Relaxed structures from a DFT study of these cases:
- an O vacancy with added F near the interface of HfO2/SiO2 on Si0.75Ge0.25(001) strained to Si
- an O vacancy near the interface of HfO2/SiO2 on Si0.75Ge0.25(001) strained to Si

They can include metastable forms and reference structures, such as a clean host or a free molecule. Learned potentials proposed many of the starting structures, and made any amorphous part.

A periodic cell (FGe22H4Hf33O129Si100, charge -1), relaxed in r2SCAN:
289
Lattice="10.8885 0 0 0 10.8885 0 1.0626 -0.3853 38.1647" pbc="T T T"
O 2.831 2.768 0.058
O 8.299 8.139 0.105
Si 4.036 3.865 0.223
Si 9.464 9.274 0.199
Si 1.583 1.752 0.326
Si 1.985 7.06 0.293
Si 4.053 9.391 0.273
Si 7.193 6.986 0.398
Si 7.489 1.806 0.486
Si 9.127 3.575 0.48
Ge 2.812 0.057 1.536
Si 0.23 8.14 1.493
Si 8.499 0.054 1.63
Si 5.662 2.775 1.603
Si 3.055 5.508 1.634
Ge 5.573 8.185 1.622
Ge 8.289 5.394 1.727
Ge 0.053 2.759 1.757
Si 4.278 1.378 2.932
Ge 1.542 4.214 2.992
Si 9.794 6.794 2.955
Si 1.503 9.523 2.965
Ge 7.004 9.617 2.963
Si 6.9 4.094 3.127
Si 4.32 6.809 3.103
Si 9.75 1.297 3.167
Ge 8.389 8.165 4.339
Si 5.597 0.044 4.366
Ge 2.915 2.737 4.35
Si 8.328 2.715 4.42
Si 0.185 5.511 4.428
Si 2.895 8.201 4.363
Si 0.238 -0.044 4.462
Si 5.633 5.474 4.507
Si 6.956 1.371 5.748
Si 1.569 1.367 5.792
Si 4.238 4.106 5.779
Si 9.716 4.099 5.771
Si 7.027 6.835 5.808
Si 1.548 6.856 5.75
Si 9.72 9.526 5.773
Si 4.269 9.55 5.759
Ge 8.332 0.009 7.138
Ge 5.589 2.718 7.14
Si 11.077 2.73 7.146
Si 5.646 8.197 7.15
Si 2.945 0.043 7.154
Ge 2.883 5.479 7.157
Si 8.39 5.478 7.158
Ge 11.05 8.153 7.163
Si 9.715 1.38 8.523
Si 1.518 4.096 8.541
Ge 6.978 4.127 8.526
Si 4.306 6.821 8.524
Ge 1.55 9.574 8.533
Si 4.267 1.368 8.58
Si 9.7 6.804 8.589
Si 6.983 9.536 8.561
Si 5.654 0.024 9.934
Si 11.013 0.005 9.901
Ge 8.337 2.722 9.944
Si 2.918 2.782 9.901
Si 11.067 5.441 9.933
Si 5.611 5.47 9.933
Ge 2.96 8.178 9.928
Si 8.342 8.188 9.94
Si 1.518 1.392 11.142
Si 4.286 4.109 11.345
Si 9.667 4.139 11.297
Si 1.561 6.797 11.276
Si 6.956 6.831 11.278
Si 9.685 9.548 11.347
Si 4.337 9.556 11.299
Si 6.978 1.35 11.373
Ge 2.891 0.068 12.531
Ge 11.005 2.66 12.543
Si 11.102 8.143 12.63
Si 2.94 5.518 12.685
Ge 8.319 5.526 12.722
Si 8.293 -0.019 12.773
Si 5.62 2.718 12.752
Ge 5.676 8.197 12.751
Ge 1.511 4.078 13.879
Si 1.57 9.557 13.916
Si 4.236 1.312 14.062
Si 9.74 1.296 14.059
Si 6.961 4.093 14.137
Si 9.704 6.963 14.097
Si 4.199 6.905 14.156
Ge 7.079 9.474 14.364
Si 2.534 2.434 15.202
Si 10.861 5.263 15.197
Si 8.7 2.97 15.293
Si 3.257 8.769 15.346
Si 11.264 0.035 15.381
Si 5.763 5.707 15.41
Si 5.069 10.401 15.358
O 1.441 1.324 15.649
Si 9.161 8.789 15.562
O 9.775 4.132 15.775
F 6.944 6.716 15.836
H 0.768 5.819 16.317
O 3.011 3.22 16.554
O 8.178 2.204 16.652
H 5.264 -0.048 16.774
O 5.093 5.367 16.862
O 2.554 8.635 16.863
O 11.35 10.351 16.951
O 9.038 8.155 17.14
Si 1.402 9.337 17.784
Si 7.872 2.714 18.147
Si 2.58 3.317 18.099
O 6.474 3.529 18.07
O 1.066 3.929 18.248
O 10.065 5.917 18.176
Si 5.296 4.615 18.265
Si 9.875 7.522 18.361
O 11.347 8.199 18.464
O 2.691 1.844 18.739
O 9.226 3.476 18.66
O 3.814 4.16 18.773
Si 10.512 4.487 18.795
O 2.127 10.153 18.994
O 7.491 1.494 19.122
O 5.912 5.55 19.448
Si 2.13 0.709 19.718
O 9.062 7.742 19.796
O 0.607 1.195 20.059
O 6.681 10.077 20.147
Si 7.551 0.55 20.411
O 10.736 4.717 20.38
O 9.139 0.242 20.631
Si 6.375 5.172 20.953
O 2.991 0.613 21.082
Si 10.42 1.007 21.218
O 7.826 4.531 21.246
Si 9.216 7.979 21.385
Hf 6.009 8.791 21.45
O 5.282 4.139 21.606
O 6.369 6.645 21.662
O 7.08 1.22 21.802
O 3.262 5.758 21.831
O 10.357 8.956 21.8
Hf 9.723 4.449 21.971
O 10.057 2.4 22.055
O 4.159 8.234 22.069
O 9.339 6.566 22.244
O 7.856 8.541 22.201
O 1.557 7.696 22.321
O 2.84 3.151 22.359
Si 3.891 4.363 22.363
O 11.077 0.277 22.513
Si 3.02 7.183 22.537
O 5.429 10.258 22.736
Hf 3.153 1.039 22.984
O 11.29 4.805 23.309
Hf 0.706 9.233 23.302
Hf 7.585 6.617 23.471
O 2.602 9.951 23.467
Hf 6.587 0.848 23.685
O 4.916 1.961 23.751
O 1.59 1.815 23.922
O 3.846 4.601 24.021
O 6.471 4.997 23.984
Hf 10.44 1.539 24.113
O 8.86 4.854 24.113
O 8.413 1.98 24.162
O 3.35 7.2 24.214
O 5.89 7.601 24.206
Hf 1.848 3.83 24.338
Hf 4.458 9.18 24.274
O 11.462 7.825 24.831
Hf 10.429 6.027 24.884
O 8.724 7.439 24.939
O 10.634 10.602 24.9
Hf 5.047 5.92 25.148
O 6.223 10.145 25.054
O 3.722 0.347 25.225
Hf 7.511 3.602 25.171
O 10.995 3.074 25.426
O 1.379 5.48 25.628
O 6.59 1.666 25.71
Hf 4.552 2.199 25.89
O 2.724 3.009 26.066
O 5.597 4.01 26.1
Hf 2.161 7.314 26.168
O 3.721 8.771 26.184
O 6.699 6.27 26.492
O 3.762 6.018 26.67
O 8.606 9.759 26.681
O 9.786 5.989 26.762
Hf 6.824 -0.248 26.913
Hf 8.3 7.577 26.933
Hf 10.524 10.412 26.948
O 1.457 0.768 27.009
O 1.286 9.116 27.029
O 8.001 3.752 27.068
Hf 3.026 10.47 27.058
O 9.924 1.443 27.196
Hf 0.94 2.708 27.312
O 4.698 0.883 27.517
O 6.49 8.816 27.715
Hf 6.511 4.906 28.051
O 1.948 6.898 28.231
O 9.979 7.938 28.173
O 7.27 1.125 28.354
O 10.392 3.907 28.36
Hf 8.879 2.49 28.536
O 2.238 3.785 28.478
O 4.903 3.659 28.612
Hf 3.38 5.463 28.65
O 8.026 6.164 28.707
Hf 9.957 5.848 28.903
O 5.224 6.38 29.009
O 2.775 9.714 29.024
O 10.619 10.325 29.034
Hf 0.836 8.504 29.135
Hf 5.598 1.87 29.363
O 0.922 1.859 29.504
Hf 5.76 8.321 29.542
O 7.297 3.46 29.561
O 5.411 10.482 29.827
O 3.725 1.5 30.05
O 11.067 6.929 30.269
O 9.278 1.875 30.431
Hf 2.354 2.961 30.355
O 2.904 5.104 30.537
O 7.377 8.194 30.518
Hf 10.897 0.482 30.741
Hf 3.605 10.357 30.678
O 9.531 4.661 30.886
O 4.397 8.462 31.042
O 0.917 9.353 31.044
O 5.844 2.5 31.394
Hf 7.925 3.236 31.55
O 1.943 0.847 31.754
O 1.046 3.68 31.804
Si 10.567 4.495 32.106
Si 7.703 8.393 32.087
O 3.492 3.369 32.226
O 7.064 4.923 32.216
Hf 11.157 7.86 32.297
O 9.873 0.082 32.43
O 2.383 7.204 32.411
O 9.164 7.83 32.351
O 7.455 9.941 32.458
Hf 2.503 5.175 32.612
Si 4.824 2.593 32.669
O 7.796 1.692 32.775
O 11.225 5.804 32.775
O 6.49 7.581 32.902
O 3.206 9.828 32.855
O 4.256 1.106 33.033
Si 8.399 0.234 33.072
Si 2.742 0.467 33.144
O 4.713 5.933 33.085
Hf 4.044 7.941 33.114
O 9.74 3.577 33.2
Si 6.363 5.928 33.235
O 5.431 3.315 33.999
O 11.183 8.718 34.082
O 1.911 0.771 34.456
O 2.43 5.179 34.57
O 7.172 5.827 34.646
O 8.247 0.051 34.693
Si 9.962 3.424 34.866
O 3.403 7.59 34.965
O 11.491 2.875 35.191
O 8.767 2.494 35.395
O 9.622 4.904 35.4
O 9.244 7.459 35.378
O 3.471 2.535 35.463
Si 5.098 2.79 35.527
Si 10.742 8.129 35.514
O 6.174 1.553 35.649
Si 1.94 1.954 35.578
Si 8.474 6.051 35.607
Si 2.424 6.429 35.595
Si 7.787 1.227 35.705
O 11.803 6.96 35.859
O 5.433 3.784 36.775
O 10.803 9.201 36.76
O 1.841 1.265 37.035
O 2.826 5.854 37.061
O 7.858 5.974 37.103
O 8.11 0.763 37.204
H 5.764 9.578 37.227
H 10.681 3.618 37.32
O 4.003 7.906 37.954

A periodic cell (FGe22H4Hf33O129Si100, net moment 1 μB), relaxed in r2SCAN:
289
Lattice="10.8885 0 0 0 10.8885 0 1.0626 -0.3853 38.1647" pbc="T T T"
O 2.839 2.773 0.075
O 8.307 8.143 0.123
Si 4.045 3.869 0.22
Si 9.473 9.277 0.197
Si 1.591 1.755 0.325
Si 1.995 7.064 0.29
Si 4.064 9.395 0.273
Si 7.202 6.987 0.398
Si 7.5 1.809 0.483
Si 9.139 3.579 0.481
Ge 2.823 0.062 1.536
Si 0.24 8.144 1.493
Si 8.511 0.058 1.63
Si 5.673 2.78 1.603
Si 3.067 5.513 1.634
Ge 5.583 8.187 1.623
Ge 8.299 5.396 1.729
Ge 0.062 2.761 1.759
Si 4.29 1.382 2.931
Ge 1.552 4.219 2.99
Si 9.805 6.797 2.955
Si 1.514 9.528 2.964
Ge 7.014 9.621 2.96
Si 6.91 4.098 3.128
Si 4.33 6.813 3.104
Si 9.761 1.3 3.169
Ge 2.926 2.743 4.348
Ge 8.398 8.169 4.337
Si 5.608 0.048 4.365
Si 8.339 2.72 4.421
Si 0.197 5.514 4.427
Si 2.905 8.206 4.363
Si 0.252 -0.04 4.462
Si 5.644 5.478 4.507
Si 6.968 1.374 5.747
Si 1.56 6.86 5.749
Si 1.582 1.374 5.792
Si 4.25 4.111 5.778
Si 9.728 4.103 5.771
Si 7.038 6.839 5.809
Si 9.732 9.527 5.769
Si 4.28 9.555 5.759
Ge 8.348 0.012 7.133
Si 0.203 2.737 7.147
Ge 5.602 2.722 7.138
Si 2.959 0.049 7.154
Ge 2.897 5.486 7.155
Si 8.402 5.481 7.159
Si 5.656 8.201 7.151
Ge 11.06 8.154 7.163
Si 9.73 1.382 8.52
Si 1.532 4.106 8.541
Ge 6.991 4.129 8.527
Si 4.317 6.826 8.528
Ge 1.56 9.578 8.53
Si 4.282 1.374 8.58
Si 9.712 6.805 8.591
Si 7 9.541 8.556
Si 5.678 0.031 9.929
Si 11.028 0.01 9.902
Ge 8.353 2.72 9.941
Si 2.935 2.794 9.896
Si 11.08 5.447 9.939
Si 5.622 5.471 9.933
Ge 2.965 8.185 9.93
Si 8.353 8.191 9.938
Si 1.538 1.402 11.134
Si 4.299 4.115 11.348
Si 9.686 4.13 11.297
Si 1.566 6.809 11.285
Si 6.973 6.83 11.279
Si 4.356 9.565 11.287
Si 9.692 9.551 11.345
Si 6.996 1.354 11.375
Ge 2.937 0.104 12.514
Ge 11.034 2.659 12.55
Si 11.114 8.173 12.641
Si 5.648 2.728 12.749
Si 2.949 5.527 12.683
Ge 8.317 5.503 12.714
Ge 5.661 8.175 12.741
Si 8.319 -0.013 12.78
Ge 1.536 4.081 13.886
Si 1.623 9.588 13.883
Si 4.273 1.332 14.071
Si 9.751 1.31 14.071
Si 9.757 6.894 14.069
Si 6.973 4.091 14.156
Si 4.195 6.904 14.17
Ge 7.015 9.517 14.327
Si 2.621 2.502 15.225
Si 10.896 5.233 15.236
Si 0.519 0.16 15.319
Si 8.703 2.967 15.324
Si 5.751 5.697 15.423
Si 3.248 8.77 15.354
Si 5.049 10.417 15.395
Si 8.857 8.484 15.552
O 1.55 1.372 15.726
O 9.793 4.119 15.794
F 6.944 6.719 15.825
H 0.783 5.823 16.348
O 3.057 3.293 16.577
O 8.176 2.191 16.666
H 5.289 -0.042 16.804
O 2.482 8.646 16.834
O 11.219 10.277 16.769
O 5.097 5.393 16.882
O 8.892 8.06 17.155
Si 1.298 9.356 17.711
O 6.475 3.543 18.05
Si 2.59 3.356 18.123
Si 7.861 2.709 18.166
O 1.067 3.954 18.24
O 10.041 5.898 18.178
Si 5.307 4.633 18.288
Si 9.8 7.487 18.381
O 11.236 8.233 18.391
O 2.682 1.873 18.735
O 9.227 3.457 18.662
O 3.824 4.19 18.802
Si 10.507 4.475 18.819
O 1.992 10.229 18.883
O 7.451 1.492 19.125
O 5.939 5.564 19.453
Si 2.078 0.74 19.699
O 9.013 7.727 19.806
O 0.573 1.256 20.055
O 6.669 10.066 20.147
Si 7.533 0.542 20.417
O 10.734 4.716 20.391
O 9.129 0.251 20.605
O 2.944 0.575 21.048
Si 6.386 5.18 20.967
Si 10.394 1.022 21.22
O 7.832 4.524 21.235
Si 9.199 7.982 21.399
Hf 6 8.793 21.475
O 5.284 4.147 21.599
O 6.385 6.652 21.67
O 7.074 1.21 21.806
O 3.253 5.749 21.825
O 10.366 8.948 21.759
Hf 9.716 4.452 21.995
O 4.149 8.222 22.043
O 10.033 2.407 22.064
O 9.325 6.57 22.249
O 7.857 8.562 22.222
O 2.85 3.134 22.333
O 1.55 7.688 22.313
Si 3.889 4.357 22.355
O 11.049 0.272 22.502
Si 3.014 7.177 22.531
O 5.396 10.268 22.739
Hf 3.15 1.027 22.959
O 11.291 4.805 23.309
Hf 0.696 9.226 23.292
Hf 7.581 6.627 23.497
O 2.588 9.945 23.453
Hf 6.58 0.842 23.696
O 4.905 1.952 23.747
O 1.589 1.805 23.9
O 3.84 4.593 24.012
O 6.469 4.999 23.979
Hf 10.435 1.53 24.122
O 8.858 4.853 24.113
O 8.408 1.973 24.166
O 3.346 7.198 24.207
O 5.88 7.607 24.202
Hf 1.845 3.82 24.336
Hf 4.44 9.185 24.287
O 11.462 7.818 24.823
Hf 10.428 6.023 24.895
O 8.729 7.443 24.95
O 10.634 10.591 24.896
Hf 5.039 5.914 25.145
O 6.219 10.139 25.053
O 3.716 0.33 25.218
Hf 7.502 3.597 25.173
O 10.997 3.065 25.42
O 1.379 5.471 25.629
O 6.581 1.662 25.708
Hf 4.542 2.19 25.885
O 2.717 3.001 26.061
O 5.587 4.003 26.09
Hf 2.156 7.307 26.171
O 3.715 8.764 26.19
O 6.699 6.261 26.482
O 3.759 6.014 26.668
O 8.601 9.758 26.683
O 9.788 5.984 26.769
Hf 6.817 -0.256 26.918
Hf 8.296 7.576 26.944
O 1.453 0.764 27.007
O 1.279 9.109 27.028
Hf 10.519 10.408 26.95
O 7.995 3.746 27.065
Hf 3.018 10.464 27.064
O 9.921 1.441 27.191
Hf 0.936 2.704 27.317
O 4.691 0.877 27.512
O 6.491 8.804 27.715
Hf 6.508 4.904 28.05
O 1.944 6.892 28.231
O 9.972 7.934 28.179
O 7.265 1.121 28.351
O 10.388 3.902 28.36
Hf 8.875 2.483 28.536
O 2.238 3.779 28.478
O 4.902 3.655 28.609
Hf 3.377 5.459 28.651
O 8.02 6.161 28.707
Hf 9.953 5.842 28.91
O 5.222 6.375 29.006
O 2.768 9.71 29.025
O 10.616 10.322 29.033
Hf 0.831 8.5 29.136
Hf 5.596 1.868 29.362
O 0.92 1.855 29.503
Hf 5.761 8.315 29.546
O 7.296 3.457 29.56
O 5.408 10.472 29.818
O 3.725 1.495 30.052
O 11.066 6.924 30.272
O 9.275 1.87 30.431
Hf 2.352 2.956 30.357
O 2.902 5.1 30.537
O 7.378 8.192 30.522
Hf 10.895 0.478 30.743
Hf 3.604 10.351 30.677
O 9.531 4.657 30.889
O 4.397 8.457 31.044
O 0.914 9.349 31.044
O 5.845 2.494 31.393
Hf 7.924 3.232 31.551
O 1.942 0.845 31.756
O 1.047 3.676 31.806
Si 10.569 4.492 32.108
Si 7.704 8.391 32.092
O 3.493 3.366 32.227
O 7.065 4.918 32.221
Hf 11.157 7.856 32.297
O 9.874 0.081 32.432
O 2.384 7.2 32.414
O 9.164 7.829 32.359
O 7.455 9.939 32.463
Hf 2.505 5.172 32.613
Si 4.826 2.589 32.668
O 7.797 1.693 32.782
O 11.226 5.801 32.778
O 6.49 7.579 32.906
O 3.206 9.825 32.855
O 4.257 1.104 33.038
Si 8.4 0.233 33.074
Si 2.743 0.464 33.144
O 4.714 5.93 33.091
Hf 4.046 7.938 33.114
O 9.743 3.574 33.204
Si 6.364 5.925 33.238
O 5.434 3.311 33.999
O 11.19 8.713 34.086
O 1.916 0.77 34.46
O 2.428 5.176 34.575
O 8.252 0.05 34.698
O 7.175 5.826 34.651
Si 9.966 3.422 34.867
O 3.406 7.59 34.97
O 11.494 2.874 35.201
O 8.774 2.494 35.406
O 9.627 4.902 35.407
O 9.249 7.458 35.389
O 3.476 2.534 35.474
Si 5.103 2.788 35.526
Si 10.748 8.127 35.516
Si 1.944 1.954 35.578
Si 8.479 6.049 35.607
Si 2.427 6.429 35.595
Si 7.792 1.226 35.706
O 6.18 1.553 35.659
O 11.809 6.961 35.875
O 5.438 3.784 36.776
O 10.808 9.202 36.764
O 1.847 1.267 37.041
O 2.836 5.855 37.064
O 7.865 5.974 37.108
O 8.115 0.763 37.209
H 5.779 9.584 37.231
H 10.701 3.631 37.328
O 4.012 7.913 37.962

A periodic cell (FGe22H4Hf33O129Si100, net moment 1 μB), relaxed in r2SCAN:
289
Lattice="10.8885 0 0 0 10.8885 0 1.0626 -0.3853 38.1647" pbc="T T T"
O 2.841 2.765 0.075
O 8.309 8.136 0.124
Si 4.046 3.863 0.222
Si 9.474 9.272 0.2
Si 1.592 1.75 0.325
Si 1.995 7.058 0.291
Si 4.067 9.389 0.276
Si 7.203 6.981 0.4
Si 7.501 1.803 0.484
Si 9.141 3.572 0.482
Ge 2.824 0.056 1.537
Si 0.241 8.137 1.496
Si 8.511 0.051 1.632
Si 5.674 2.772 1.603
Si 3.065 5.505 1.634
Ge 5.584 8.18 1.626
Ge 8.3 5.389 1.73
Ge 0.064 2.753 1.761
Si 4.291 1.374 2.933
Ge 1.554 4.21 2.992
Si 9.806 6.789 2.957
Si 1.516 9.52 2.964
Ge 7.016 9.613 2.965
Si 6.912 4.088 3.128
Si 4.329 6.805 3.103
Si 9.762 1.292 3.17
Ge 8.399 8.158 4.342
Si 5.609 0.039 4.368
Ge 2.929 2.735 4.35
Si 8.34 2.71 4.421
Si 0.197 5.506 4.429
Si 2.906 8.197 4.363
Si 5.642 5.467 4.503
Si 0.253 10.84 4.462
Si 6.971 1.364 5.749
Si 1.584 1.365 5.792
Si 4.254 4.101 5.781
Si 9.728 4.093 5.772
Si 7.032 6.825 5.808
Si 1.561 6.851 5.751
Si 4.28 9.545 5.761
Si 9.737 9.518 5.77
Ge 8.352 0.001 7.133
Si 0.205 2.728 7.147
Ge 5.604 2.71 7.142
Si 2.959 0.041 7.155
Ge 2.901 5.478 7.156
Si 8.394 5.467 7.156
Ge 11.063 8.144 7.166
Si 5.652 8.187 7.152
Si 9.735 1.37 8.52
Si 1.535 4.098 8.538
Ge 6.993 4.112 8.535
Si 4.314 6.815 8.537
Si 7.001 9.526 8.549
Ge 1.565 9.568 8.534
Si 4.284 1.362 8.582
Si 9.702 6.794 8.581
Si 5.68 0.006 9.922
Si 11.033 0 9.907
Ge 8.355 2.694 9.946
Si 2.939 2.786 9.894
Si 11.065 5.436 9.922
Si 5.624 5.458 9.939
Ge 2.96 8.176 9.943
Si 8.351 8.18 9.937
Si 1.548 1.39 11.136
Si 9.692 4.109 11.29
Si 1.526 6.805 11.273
Si 6.981 6.82 11.281
Si 4.372 9.546 11.298
Si 9.687 9.543 11.347
Si 6.996 1.319 11.375
Si 4.297 4.103 11.351
Ge 2.964 0.107 12.512
Ge 11.046 2.651 12.551
Si 2.92 5.537 12.645
Si 5.67 2.708 12.737
Ge 8.328 5.482 12.702
Si 11.103 8.186 12.66
Si 8.329 -0.034 12.802
Ge 5.676 8.151 12.764
Ge 1.563 4.067 13.878
Si 1.644 9.596 13.874
Si 4.299 1.331 14.081
Si 9.756 1.317 14.079
Si 6.971 4.091 14.142
Si 4.167 6.88 14.147
Si 9.77 6.851 14.067
Ge 7.024 9.499 14.354
Si 2.66 2.517 15.235
Si 10.921 5.203 15.231
Si 0.554 0.184 15.306
Si 8.693 2.975 15.328
Si 5.189 5.147 15.285
Si 3.249 8.75 15.352
Si 5.048 10.398 15.401
Si 8.347 7.89 15.634
O 1.58 1.385 15.736
O 9.802 4.109 15.798
F 7.237 6.76 15.942
H 0.796 5.809 16.342
O 3.052 3.306 16.604
O 8.149 2.216 16.671
O 11.206 10.253 16.717
H 5.282 -0.069 16.813
O 2.476 8.639 16.828
O 5.164 5.46 16.897
O 8.959 8.137 17.137
Si 1.296 9.374 17.69
Si 2.585 3.398 18.149
O 6.447 3.547 18.089
Si 7.846 2.733 18.174
O 1.057 3.986 18.249
O 10.04 5.935 18.168
Si 5.311 4.678 18.298
Si 9.816 7.526 18.386
O 11.25 8.27 18.421
O 9.211 3.496 18.655
O 2.692 1.93 18.787
O 3.814 4.259 18.804
Si 10.493 4.509 18.817
O 1.998 10.283 18.83
O 7.467 1.504 19.129
O 5.949 5.603 19.464
Si 2.075 0.763 19.698
O 9.012 7.757 19.803
O 0.562 1.26 20.051
O 6.663 10.079 20.147
Si 7.531 0.553 20.42
O 10.718 4.75 20.389
O 9.123 0.254 20.62
Si 6.387 5.198 20.974
O 2.927 0.567 21.051
Si 10.391 1.03 21.223
O 7.829 4.535 21.242
Si 9.196 8 21.401
Hf 5.997 8.806 21.476
O 5.282 4.162 21.594
O 6.385 6.667 21.683
O 7.067 1.223 21.807
O 3.248 5.758 21.827
O 10.366 8.96 21.764
Hf 9.713 4.465 21.998
O 4.148 8.231 22.047
O 10.034 2.419 22.061
O 9.319 6.585 22.247
O 7.854 8.58 22.224
O 2.851 3.141 22.329
O 1.548 7.699 22.317
Si 3.886 4.366 22.353
O 11.05 0.284 22.505
Si 3.012 7.186 22.534
O 5.391 10.28 22.741
Hf 3.148 1.033 22.959
O 11.292 4.815 23.31
Hf 0.695 9.236 23.296
Hf 7.581 6.64 23.502
O 2.587 9.953 23.459
Hf 6.578 0.853 23.697
O 4.903 1.961 23.749
O 1.591 1.815 23.902
O 3.84 4.601 24.011
O 6.47 5.009 23.98
Hf 10.435 1.54 24.123
O 8.859 4.866 24.114
O 8.409 1.984 24.166
O 3.346 7.207 24.21
O 5.879 7.617 24.21
Hf 1.846 3.829 24.337
Hf 4.44 9.193 24.291
O 11.463 7.827 24.827
Hf 10.43 6.032 24.898
O 10.634 10.601 24.898
O 8.733 7.455 24.953
Hf 5.038 5.922 25.145
O 6.221 10.148 25.053
O 3.717 0.337 25.221
Hf 7.502 3.607 25.174
O 10.998 3.075 25.421
O 1.38 5.479 25.631
O 6.582 1.671 25.708
Hf 4.543 2.198 25.886
O 2.717 3.01 26.061
O 5.588 4.011 26.09
Hf 2.157 7.315 26.173
O 3.716 8.771 26.194
O 6.702 6.267 26.483
O 3.76 6.021 26.669
O 8.602 9.766 26.686
O 9.789 5.99 26.771
Hf 6.818 -0.249 26.919
Hf 8.297 7.583 26.947
O 1.454 0.772 27.008
O 1.28 9.117 27.031
Hf 10.521 10.416 26.952
O 7.996 3.753 27.066
Hf 3.019 10.471 27.067
O 9.923 1.449 27.191
Hf 0.937 2.712 27.317
O 4.693 0.884 27.514
O 6.493 8.81 27.716
Hf 6.509 4.911 28.051
O 1.945 6.9 28.233
O 9.972 7.94 28.183
O 7.266 1.127 28.352
O 10.389 3.909 28.362
Hf 8.876 2.49 28.537
O 2.239 3.785 28.479
O 4.903 3.66 28.608
Hf 3.377 5.465 28.652
O 8.021 6.167 28.709
Hf 9.953 5.848 28.912
O 5.223 6.381 29.007
O 2.768 9.717 29.028
O 10.617 10.329 29.034
Hf 0.832 8.506 29.139
Hf 5.597 1.875 29.362
O 0.921 1.861 29.504
Hf 5.762 8.321 29.547
O 7.296 3.463 29.561
O 5.41 10.478 29.818
O 3.727 1.501 30.052
O 11.067 6.929 30.273
O 9.275 1.876 30.432
Hf 2.353 2.961 30.358
O 2.904 5.104 30.538
O 7.379 8.194 30.523
Hf 10.896 0.484 30.744
Hf 3.608 10.357 30.679
O 9.532 4.662 30.891
O 4.399 8.462 31.045
O 0.912 9.354 31.046
O 5.846 2.499 31.394
Hf 7.924 3.236 31.552
O 1.943 0.849 31.756
O 1.048 3.681 31.806
Si 10.569 4.496 32.11
Si 7.704 8.395 32.093
O 3.494 3.37 32.228
O 7.066 4.922 32.222
Hf 11.157 7.861 32.3
O 9.875 0.086 32.433
O 2.385 7.204 32.415
O 9.165 7.833 32.36
O 7.455 9.944 32.461
Hf 2.506 5.176 32.614
Si 4.826 2.593 32.669
O 7.798 1.696 32.783
O 11.226 5.805 32.78
O 6.491 7.583 32.908
O 3.206 9.829 32.855
O 4.258 1.107 33.036
Si 8.4 0.237 33.074
Si 2.743 0.467 33.145
O 4.715 5.934 33.091
Hf 4.046 7.942 33.116
O 9.745 3.577 33.205
Si 6.365 5.929 33.239
O 5.434 3.313 34.001
O 11.189 8.715 34.089
O 1.916 0.772 34.46
O 2.43 5.178 34.575
O 8.252 0.051 34.697
O 7.175 5.828 34.652
Si 9.967 3.423 34.868
O 3.406 7.591 34.971
O 11.496 2.876 35.202
O 8.776 2.494 35.407
O 9.628 4.903 35.409
O 9.249 7.458 35.391
O 3.477 2.535 35.475
Si 5.104 2.788 35.527
Si 10.748 8.127 35.518
Si 1.945 1.955 35.579
Si 8.479 6.049 35.608
Si 2.428 6.429 35.596
Si 7.794 1.226 35.706
O 6.181 1.553 35.659
O 11.81 6.961 35.875
O 5.439 3.782 36.779
O 10.808 9.2 36.767
O 1.848 1.265 37.041
O 2.836 5.853 37.064
O 7.865 5.971 37.109
O 8.117 0.759 37.209
H 5.782 9.576 37.233
H 10.702 3.623 37.329
O 4.015 7.906 37.965
